Relaxed structures: amorphous Si80B20 oxynitride with 70% N

A learned potential made each cell by melting and quenching, and DFT then relaxed it at 0 K.

A cell of the glass, with its volume free (B8N42O17Si34), relaxed in r2SCAN+rVV10:
101
Lattice="10.3914 0 0 0 10.3914 0 0 0 10.3914" pbc="T T T"
N 5.453 6.205 0.032
N 4.977 1.253 0.451
B 5.619 5.036 0.523
N 10.066 1.27 0.589
N 2.312 0.681 0.665
B 8.181 3.179 0.735
Si 3.95 10.262 0.689
Si 9.368 5.697 0.842
N 0.661 6.086 0.758
Si 8.535 0.754 0.898
Si 3.535 3.898 1.017
N 5.347 3.826 1.118
Si 8.02 8.317 1.1
N 7.588 2.088 1.532
N 8.705 4.252 1.527
O 6.481 8.167 1.547
Si 5.877 2.2 1.553
N 3.063 5.521 1.715
N 8.783 6.961 1.79
O 2.066 8.113 1.846
N 8.508 9.762 1.931
Si 1.696 6.541 2.042
Si 2.563 1.16 2.309
N 3.078 2.803 2.348
N 3.727 10.27 2.456
B 4.024 6.041 2.714
Si 3.199 8.74 2.872
N 4.347 7.46 2.991
O 5.448 1.835 3.071
Si 5.998 7.853 3.058
Si 8.555 3.843 3.237
O 9.594 2.617 3.512
Si 8.579 6.684 3.469
N 4.487 5.022 3.575
Si 8.286 9.533 3.635
N 6.871 6.487 3.704
O 1.438 1.054 3.781
N 1.371 6.556 3.839
Si 3.369 3.701 3.882
N 6.573 9.23 3.914
N 9.386 5.231 3.951
N 7.033 3.718 4.105
O 9.016 8.126 4.092
N 1.61 3.791 4.245
Si 0.552 2.417 4.352
Si 6.054 5.154 4.362
N 2.469 8.985 4.378
Si 5.898 2.428 4.508
Si 0.632 5.195 4.518
O 8.841 0.273 4.701
N 4.451 3.174 5.223
Si 1.756 7.649 5.191
Si 1.655 10.143 5.276
Si 6.091 9.838 5.409
N 6.417 1.142 5.452
O 4.745 9.193 5.914
N 0.122 2.205 5.989
N 5.673 5.291 6.037
Si 7.949 0.615 6.07
O 0.697 5.422 6.142
N 0.729 8.863 6.084
B 4.623 4.247 6.273
N 2.954 7 6.3
N 2.23 0.883 6.401
O 7.305 9.568 6.527
B 1.425 2.018 6.718
B 9.385 2.576 6.916
Si 3.918 8.308 6.941
N 8.44 1.589 7.352
Si 0.588 4.373 7.396
N 3.761 4.453 7.445
Si 6.367 6.168 7.403
N 9.35 3.903 7.457
O 7.792 7.054 7.531
N 1.708 3.068 7.631
Si 3.439 6.099 7.705
B 2.586 0.277 7.842
Si 1.053 8.975 7.827
N 2.799 9.185 7.787
N 4.95 7.157 7.927
O 6.79 4.845 8.242
B 2.91 3.577 8.323
O 3.585 1.058 8.452
O 5.926 2.089 8.498
N 1.053 0.156 8.566
Si 8.291 4.451 8.72
O 1.03 5.136 8.716
N 0.209 7.687 8.653
Si 7.49 1.735 8.849
Si 8.866 7.298 8.797
N 2.894 6.651 9.259
Si 4.529 1.965 9.362
Si 1.213 6.508 9.546
N 8.896 5.771 9.588
N 8.089 3.114 9.705
N 3.412 3.353 9.711
O 7.715 0.477 9.839
Si 4.432 7.384 9.777
O 8.244 8.332 9.887
Si 0.911 0.683 10.146
N 4.331 8.888 10.342
